Relaxed structures: amorphous Al82Ti13Ta5 oxide

A learned potential made each cell by melting and quenching, and DFT then relaxed it at 0 K.

A cell of the glass, with its volume free (Al32O63Ta2Ti5), relaxed in r2SCAN+rVV10:
102
Lattice="10.3555 0 0 0 10.3555 0 0 0 10.3555" pbc="T T T"
O 8.903 4.733 0.08
O 6.118 3.543 0.422
Al 6.442 9.401 0.362
O 5.801 0.8 0.482
Al 3.369 8.433 0.482
Al 9.105 0.831 0.572
Al 0.231 8.574 0.648
Al 5.835 5.252 0.739
O 1.473 5.587 0.996
O 8.067 9.829 0.954
O 8.069 2.32 1.225
O 3.272 10.097 1.157
O 7.123 6.35 1.295
Al 10.161 4.941 1.382
Al 6.149 2.169 1.605
O 4.33 5.312 1.743
O 3.461 7.662 2.116
O 6.122 8.869 2.149
O 0.05 3.398 2.333
O 0.508 8.876 2.332
O 4.409 2.259 2.402
Al 2.598 6.021 2.391
Al 3.344 0.846 2.477
O 9.677 6.232 2.493
O 9.376 0.74 2.658
Al 8.915 2.491 2.726
Al 7.977 6.633 2.8
O 1.719 1.266 2.897
O 6.249 3.916 2.937
Ti 7.635 9.78 2.904
O 6.729 1.179 2.997
Ti 4.427 4.007 3.062
O 2.528 4.31 3.118
Al 4.622 8.606 3.092
Al 0.503 0.055 3.423
O 8.56 8.257 3.379
Al 1.429 2.97 3.667
Al 0.024 7.645 3.655
O 4.303 10.276 3.664
O 1.604 6.623 3.797
O 8.396 3.276 4.16
O 7.521 5.921 4.3
Al 5.685 0.907 4.445
O 4.887 7.595 4.492
Al 6.887 4.24 4.634
O 0.506 9.157 4.72
O 6.915 9.913 4.705
O 0.305 1.576 4.909
O 4.665 4.78 4.87
O 2.769 2.487 4.966
O 0.517 4.016 5.018
Al 1.066 5.653 5.208
O 6.17 2.552 5.27
Al 9.557 2.922 5.378
O 9.98 6.653 5.457
Ta 4.067 6.608 5.826
Al 3.503 3.726 5.964
O 2.593 5.25 6.054
Al 8.25 6.336 6.074
O 5.195 0.599 6.162
Al 1.629 1.538 6.183
O 2.664 7.73 6.236
Al 1.406 8.922 6.181
O 7.505 7.925 6.337
O 2.489 10.349 6.264
O 7.193 4.862 6.358
Ti 6.653 9.39 6.487
O 8.595 2.499 6.71
Ti 6.4 2.066 7.062
O 4.807 3.637 7.251
Al 3.97 10.294 7.329
O 2.345 2.745 7.37
O 5.122 6.334 7.362
O 5.037 8.828 7.406
O 7.519 0.405 7.496
O 0.423 0.942 7.579
O 0.516 8.703 7.733
Al 9.077 1.301 7.834
Al 6.172 4.823 7.796
O 8.674 6.374 7.96
O 4.815 1.325 8.404
O 6.919 3.247 8.431
O 1.135 6.048 8.364
Al 10.155 7.184 8.382
Ta 3.571 2.911 8.784
Al 5.32 7.642 8.807
Al 1.109 10.1 8.75
O 2.855 10.213 8.787
O 3.34 4.617 9.396
O 6.339 5.677 9.377
O 8.921 1.849 9.468
O 6.941 8.102 9.506
Ti 2.26 6.11 9.698
Al 7.963 6.568 9.793
O 3.912 6.993 9.751
Al 7.855 3.291 10.013
O 4.827 9.113 9.963
Al 4.167 0.48 10.073
O 9.56 7.466 10.086
O 1.739 8.047 10.248
O 0.141 10.218 10.247
O 3.182 2.016 10.323

A cell of the glass, with its volume free (Al32O63Ta2Ti5), relaxed in r2SCAN+rVV10:
102
Lattice="10.404 0 0 0 10.404 0 0 0 10.404" pbc="T T T"
O 7.749 8.461 0.037
Al 8.421 2.867 0.147
Al 2.845 6.641 0.13
O 3.599 0.651 0.239
Al 9.501 7.95 0.234
O 6.692 0.952 0.348
O 9.84 3.918 0.348
Al 7.376 5.504 0.278
O 2.374 8.381 0.27
Al 10.316 0.81 0.562
O 5.11 9.015 0.9
O 4.723 2.91 0.952
Al 0.069 5.357 1.142
O 10.06 9.524 1.085
O 7.281 3.91 1.178
Ta 2.97 2.645 1.32
Al 6.65 8.345 1.404
O 0.066 7.096 1.634
O 1.097 1.706 1.655
O 6.903 6.623 1.739
Al 3.477 8.804 1.745
O 8.86 1.731 1.776
O 3.456 6.89 1.842
Al 7.334 0.767 1.946
Al 5.943 3.247 2.093
O 2.705 4.244 2.348
O 1.973 9.664 2.363
Al 0.541 8.58 2.507
O 7.292 9.517 2.582
O 0.208 4.311 2.678
O 6.147 1.68 2.95
Al 9.926 2.668 2.949
O 3.344 1.585 3.015
O 5.353 4.593 2.991
Al 3.875 5.662 3.094
Al 1.764 0.736 3.257
Al 6.49 5.906 3.293
O 4.437 9.459 3.333
Al 4.764 0.776 3.725
O 9.59 8.639 3.757
Al 1.436 4.609 3.942
O 5.113 6.823 3.904
O 0.361 1.525 4.024
O 1.526 7.933 4.031
O 7.929 5.508 4.078
Al 8.019 9.262 4.2
O 8.93 3.208 4.42
O 2.943 5.375 4.581
Al 4.98 8.396 4.643
O 8.128 0.465 4.831
O 0.285 5.689 4.859
Al 0.026 7.481 4.878
O 2.097 0.215 5.047
O 6.718 8.421 5.116
O 1.627 3.35 5.257
O 5.11 0.538 5.43
Al 2.06 8.906 5.433
Ta 8.988 5.056 5.589
Al 1.221 1.647 5.732
Ti 8.606 1.91 5.738
O 4.364 3.121 5.716
O 8.908 7.16 5.76
Al 3.042 4.22 5.941
O 3.71 8.44 5.897
Al 7.183 7.235 6.423
O 0.674 8.294 6.411
Ti 5.17 1.858 6.641
O 7.264 5.431 6.574
O 10.107 1.329 6.726
O 6.968 2.25 6.72
O 8.886 3.592 6.834
O 5.576 7.194 7.32
O 2.024 1.774 7.406
Al 9.781 7.609 7.526
Al 7.204 3.908 7.565
O 3 4.845 7.566
O 9.815 5.845 7.618
O 8.026 8.06 7.79
Ti 4.178 8.44 7.779
O 5.504 4.009 8.049
O 2.78 9.658 8.227
O 4.71 1.25 8.378
Al 0.249 1.885 8.375
O 0.549 3.646 8.473
Ti 4.744 5.536 8.533
O 3.45 7.179 8.773
O 5.557 9.269 8.814
Ti 2.956 1.152 8.877
Al 2.101 4.377 9.043
Al 9.674 4.788 9.04
Al 6.788 7.976 9
O 0.038 8.238 9.098
O 7.941 4.081 9.183
Al 1.502 9.176 9.395
O 1.049 0.513 9.515
O 9.338 1.625 9.637
O 6.258 6.332 9.575
O 2.502 2.821 9.846
O 3.78 5.132 10.014
Al 5.267 0.109 10.143
O 1.373 5.585 10.236
O 9.028 6.153 10.297

A cell of the glass, with its volume free (Al32O63Ta2Ti5), relaxed in r2SCAN+rVV10:
102
Lattice="10.2607 0 0 0 10.2607 0 0 0 10.2607" pbc="T T T"
Al 5.475 7.466 0.206
Al 9.027 9.118 0.241
O 4.547 8.993 0.423
Al 3.041 2.19 0.462
O 9.949 4.1 0.708
O 2.027 7.308 0.665
Ti 9.878 2.039 0.849
O 4.856 2.577 0.776
O 9.056 0.428 1.106
O 9.401 7.535 1.112
O 7.407 9.007 1.343
O 2.978 0.804 1.746
O 7.235 2.236 1.71
O 3.596 5.563 1.74
O 6.068 6.769 1.665
O 2.372 3.281 1.783
Al 0.758 7.348 1.845
Al 4.261 9.854 1.971
Al 7.459 0.386 2.159
Al 7.759 7.447 2.166
Al 9.65 4.756 2.315
O 5.647 0.569 2.457
Al 5.379 2.392 2.492
O 0.851 5.7 2.618
O 0.32 1.831 2.664
O 8.219 5.736 2.679
Al 2.348 4.726 2.831
O 5.817 4.158 2.882
Al 5.045 5.834 2.864
Al 2.129 1.889 3.006
O 0.757 8.47 3.188
O 3.78 8.659 3.229
O 8.937 3.515 3.422
Al 7.412 4.351 3.522
O 3.969 2.332 3.749
O 8.22 0.631 3.855
O 8.234 8.114 3.867
Al 9.457 1.915 4.081
O 3.65 5.204 4.067
O 5.835 6.934 4.124
Al 2.235 9.036 4.081
O 1.759 3.517 4.23
O 1.92 0.566 4.298
Al 10.085 8.019 4.727
Al 4.902 8.326 4.793
O 5.981 9.76 4.838
Ti 3.499 3.642 4.964
Al 7.523 6.811 5.018
O 7.215 5.025 5.127
O 6.221 2.603 5.173
Al 7.781 9.545 5.168
O 1.577 7.933 5.39
O 9.293 6.606 5.5
O 3.521 9.38 5.545
Al 5.898 0.977 5.79
O 9.912 2.304 5.756
O 9.464 9.322 5.802
Ti 2.705 0.752 6.01
Al 0.857 3.51 6.281
O 4.405 7.311 6.348
O 7.106 7.977 6.293
O 1.113 5.193 6.382
O 2.425 2.638 6.482
Ta 6.434 3.955 6.57
O 4.377 4.108 6.586
O 7.341 0.486 6.731
O 4.423 1.259 6.726
Al 2.826 8.091 6.664
Al 10.142 6.22 6.982
O 7.953 3.289 7.278
O 1.795 10.222 7.252
O 6.42 5.672 7.46
Al 5.84 7.434 7.453
Al 9.721 9.286 7.559
Al 9.243 2.207 7.726
O 0.366 7.745 7.761
Ti 3.872 2.835 7.93
O 0.322 3.329 8.049
O 9.995 0.697 8.065
O 5.402 9.134 8.06
O 5.629 3.026 8.338
Al 6.944 9.99 8.299
O 9.133 5.619 8.412
O 2.866 8.347 8.444
O 8.403 9.139 8.795
Al 7.453 5.744 8.927
Al 1.288 0.491 8.968
Al 4.041 9.582 9.08
O 3.207 0.924 9.213
O 1.385 5.767 9.228
O 6.689 7.293 9.219
Al 0.066 4.573 9.267
Al 1.387 7.7 9.285
O 3.098 3.619 9.41
O 6.433 0.841 9.511
O 8.62 2.34 9.596
O 4.328 6.386 9.555
O 0.601 9.271 9.792
O 7.048 4.503 10.047
Ta 6.697 2.633 10.115
O 1.137 1.761 10.231
Ti 3.015 5.53 10.252

A cell of the glass, with its volume free (Al32O63Ta2Ti5), relaxed in r2SCAN+rVV10:
102
Lattice="10.1507 0 0 0 10.1507 0 0 0 10.1507" pbc="T T T"
O 6.135 1.56 0.044
O 3.474 2.648 0.388
O 8.666 2.05 0.566
Al 7.487 7.145 0.715
Al 2.377 6.17 0.776
Al 0.201 8.386 0.834
O 0.981 1.538 0.881
Al 7.536 0.356 1.016
Al 1.747 3.17 0.981
O 4.072 5.49 0.983
O 3.975 10.065 1.059
O 3.533 7.683 1.347
Al 4.337 3.786 1.419
O 7.022 8.777 1.362
O 9.411 9.942 1.36
O 9.235 7.074 1.474
O 0.172 3.956 1.649
O 7.528 3.698 1.704
O 1.496 9.218 1.963
Al 9.028 2.939 2.143
O 6.527 6.333 2.08
Al 9.967 5.623 2.193
Al 4.778 6.681 2.269
Al 0.562 0.539 2.443
O 2.757 3.707 2.362
O 1.496 6.19 2.375
Ti 3.245 9.223 2.539
O 6.987 0.614 2.732
O 5.362 3.902 2.81
Al 7.006 4.859 2.925
Al 6.691 9.024 3.117
O 5.026 8.285 3.329
O 8.867 4.936 3.448
O 1.188 1.855 3.541
O 8.967 1.888 3.524
O 3.95 6.084 3.762
O 3.398 0.366 3.891
Al 2.261 3.15 3.895
Ti 2.096 6.219 4.209
O 2.543 8.18 4.216
O 7.98 8.48 4.337
O 0.361 9.837 4.329
Al 7.508 1.224 4.377
Al 5.191 3.859 4.593
O 1.388 4.53 4.618
O 6.569 4.992 4.583
O 6.156 2.308 4.831
O 3.714 2.789 4.825
O 0.175 6.656 4.78
O 6.2 10.015 4.916
Al 0.032 1.576 4.961
Al 9.609 4.91 5.122
Al 4.184 7.594 5.055
Ta 4.681 1.069 5.249
Ti 9.748 8.296 5.269
Al 2.012 9.627 5.311
O 9.767 3.249 5.834
O 8.642 1.087 5.881
O 5.799 7.346 5.868
Al 7.014 8.673 5.921
O 1.626 1.174 6.019
O 2.936 6.435 5.972
O 3.754 9.377 6.054
O 4.881 4.564 6.249
Al 6.427 5.641 6.184
O 8.335 5.475 6.328
O 1.051 8.65 6.553
O 8.655 8.049 6.75
Al 3.332 4.998 6.934
O 4.953 1.209 7.085
Al 8.936 2.463 7.213
O 6.996 9.6 7.401
O 2.017 3.795 7.462
Al 1.753 1.972 7.595
Al 3.806 9.902 7.768
O 6.555 5.668 7.959
O 0.371 6.308 7.991
O 7.386 2.406 8.116
Ti 8.53 5.967 8.182
O 0.107 1.741 8.28
Al 8.476 9.001 8.308
Al 1.304 7.979 8.353
Al 6.515 0.787 8.464
O 9.257 4.081 8.496
Al 0.851 4.69 8.546
O 3.683 5.745 8.48
O 2.908 1.084 8.563
O 3.043 8.514 8.627
O 5.054 9.894 9.042
O 0.095 9.214 9.117
O 8.185 7.537 9.209
Ti 5.221 5.698 9.303
O 8.069 0.181 9.399
Al 9.868 0.844 9.854
Ta 7.456 3.45 9.877
O 5.581 7.351 9.944
Al 4.25 1.212 10.007
O 5.633 3.981 10.027
O 7.854 5.366 10.021
Al 4.253 8.579 10.039
O 1.708 4.661 10.059
O 1.342 7.328 10.101

A cell of the glass, with its volume free (Al32O63Ta2Ti5), relaxed in r2SCAN+rVV10:
102
Lattice="10.4384 0 0 0 10.4384 0 0 0 10.4384" pbc="T T T"
O 0.639 0.589 0.036
O 9.056 3.538 0.051
O 9.003 6.543 0.086
O 3.072 0.9 0.239
Al 5.145 3.789 0.44
O 8.358 1.077 0.523
O 1.425 3.253 0.731
Al 0.303 6.823 0.663
O 5.752 2.156 0.838
Al 4.73 0.67 0.859
O 4.235 7.357 0.891
O 6.811 8.275 0.965
Al 1.574 1.49 1.345
O 10.074 8.375 1.457
Al 10.217 3.667 1.551
Al 3.091 6.162 1.594
O 4.598 4.848 1.657
O 1.762 7.371 1.696
O 0.094 5.408 1.767
Al 8.361 8.256 1.824
Al 5.278 8.285 1.938
O 10.421 1.965 2.135
Al 8.981 0.997 2.208
O 4.607 9.977 2.298
O 1.567 10.273 2.343
O 2.977 1.838 2.489
O 8.296 9.874 2.672
O 8.276 6.894 2.941
Ti 0.994 8.624 2.854
O 9.195 4.005 3.215
Al 3.129 0.064 3.302
Al 4.881 5.319 3.345
O 3.116 5.731 3.301
O 5.539 7.099 3.252
Al 9.587 5.748 3.351
O 8.753 1.477 3.969
Al 3.03 2.715 3.971
O 2.636 8.855 3.964
O 0.647 6.52 4.098
O 4.52 3.593 4.17
O 10.145 8.919 4.276
O 6.255 5.119 4.467
Ti 7.109 6.796 4.548
Ti 8.386 10.185 4.63
Al 8.902 3.108 4.698
O 1.808 3.8 4.706
O 3.223 1.128 4.797
Ti 2.04 5.662 4.792
O 7.325 8.65 4.754
O 8.688 5.841 5.114
Al 3.119 8.355 5.548
O 7.386 3.045 5.615
Ti 5.787 3.691 5.572
O 3.513 6.601 5.646
O 6.921 0.386 5.666
Al 10.341 8.544 6.001
O 4.428 9.318 6.007
O 9.902 3.622 6.085
Al 6.128 9.069 6.073
O 6.105 7.212 6.207
O 9.452 10.108 6.246
Al 3.084 1.462 6.51
O 1.213 1.664 6.452
O 1.591 8.233 6.501
Al 1.234 3.521 6.594
Al 9.54 5.431 6.615
O 1 5.48 6.614
O 5.062 2.073 6.787
O 2.991 3.257 6.931
O 5.295 4.738 7.134
Al 4.715 6.484 7.126
O 9.657 7.312 7.107
Al 10.391 0.782 7.193
Al 6.499 1.077 7.278
Al 1.449 6.862 7.726
O 6.516 9.725 7.75
O 3.145 0.506 7.944
Al 4.439 3.382 7.893
O 3.113 6.357 8.085
O 8.895 4.812 8.203
O 0.464 9.984 8.334
O 9.487 1.66 8.427
O 1.011 3.691 8.535
O 6.87 2.023 8.668
O 5.101 7.482 8.744
Al 9.745 3.371 8.844
O 7.489 6.986 8.779
Al 9.238 7.563 8.919
O 0.545 7.101 9.256
Ta 2.137 10.276 9.33
Ta 6.52 8.669 9.371
O 8.592 9.199 9.433
O 3.936 3.56 9.557
Al 7.934 5.426 9.643
O 2.652 8.577 9.586
Al 9.502 0.305 9.703
Al 3.581 7.1 9.666
Al 2.192 4.043 9.835
O 5.429 9.991 10.147
O 6.676 4.296 10.178
Al 7.356 2.454 10.283
O 2.55 5.669 10.423

A cell of the glass, with its volume free (Al32O63Ta2Ti5), relaxed in r2SCAN+rVV10:
102
Lattice="10.4665 0 0 0 10.4665 0 0 0 10.4665" pbc="T T T"
O 9.889 7.756 0.05
O 8.347 1.8 0.091
O 7.322 7.944 0.132
Al 8.714 9.118 0.06
O 5.02 9.192 0.338
O 0.834 1.394 0.55
Ti 6.255 2.164 0.538
Al 3.364 3.156 0.539
O 1.723 3.918 0.5
Al 9.657 6.133 0.592
O 5.492 6.086 0.651
O 4.564 1.845 0.772
O 1.962 8.216 0.817
Al 9.748 1.936 1.112
O 6.594 3.724 1.514
Al 6.806 7.005 1.513
O 9.633 3.708 1.576
O 8.25 5.91 1.623
O 0.6 6.004 1.694
O 8.796 9.734 1.677
O 6.628 0.856 1.947
Al 5.586 9.826 1.943
Al 0.818 4.295 1.965
Al 5.281 4.89 1.962
O 3.737 4.086 2.156
Al 1.257 7.588 2.336
Al 8.141 4.271 2.531
O 6.601 8.463 2.634
O 9.639 1.407 2.768
O 4.137 10.004 2.78
O 6.096 6.01 3.044
O 1.329 3.1 3.124
Al 7.908 1.203 3.188
O 10.165 7.898 3.178
Al 8.559 8.924 3.199
O 7.678 2.882 3.709
O 2.377 8.042 3.678
O 1.903 5.586 3.947
Al 0.353 1.892 3.966
Ta 2.945 4.018 4.119
O 8.888 4.941 4.097
O 3.812 2.138 4.204
Al 3.65 9.191 4.17
Al 9.483 6.588 4.264
Al 6.324 7.285 4.286
O 8.132 10.34 4.326
O 8.08 7.618 4.389
O 1.377 0.673 4.693
O 4.513 4.717 4.783
O 5.036 8.331 4.941
Al 1.839 7.054 5.11
O 9.778 2.353 5.308
Al 8.407 3.603 5.28
Ti 3.051 1.616 5.64
O 0.138 6.592 5.597
O 2.104 3.248 5.688
O 3.635 10.235 5.681
O 6.528 6.267 5.851
Al 0.814 10.133 6.027
Al 5.58 4.843 6.116
O 1.484 8.567 6.123
O 6.353 0.713 6.231
O 6.747 3.5 6.21
Al 8.098 10.315 6.156
O 3.003 6.541 6.346
O 9.672 9.425 6.401
Ti 5.284 9.645 6.485
O 7.091 8.907 6.577
Al 10.366 7.792 6.902
O 9.217 4.012 6.977
Al 10.039 2.342 7.093
O 4.255 2.357 7.082
Al 7.234 7.278 7.09
O 1.024 0.972 7.246
Al 6.03 2.165 7.164
O 8.63 1.212 7.368
O 8.867 6.855 7.563
O 4.705 4.925 7.651
Ti 2.588 6.441 8.027
Al 8.825 5.176 8.225
O 5.011 9.55 8.198
Al 3.648 3.538 8.317
O 2.137 4.615 8.323
O 0.999 7.422 8.372
O 6.127 7.252 8.453
O 0.106 2.592 8.8
O 6.415 1.995 8.911
O 7.225 4.956 8.947
Al 7.968 1.112 8.993
Ta 1.313 0.906 9.276
O 2.75 2.232 9.33
Ti 5.601 5.613 9.271
O 3.644 7.146 9.326
O 7.583 9.925 9.321
Al 0.888 4.032 9.424
Al 6.182 8.803 9.433
O 2.341 9.723 9.385
O 10.263 9.988 9.502
O 9.979 5.146 9.588
Al 0.843 8.538 9.817
O 4.437 4.07 9.888
Al 3.433 8.634 10.309
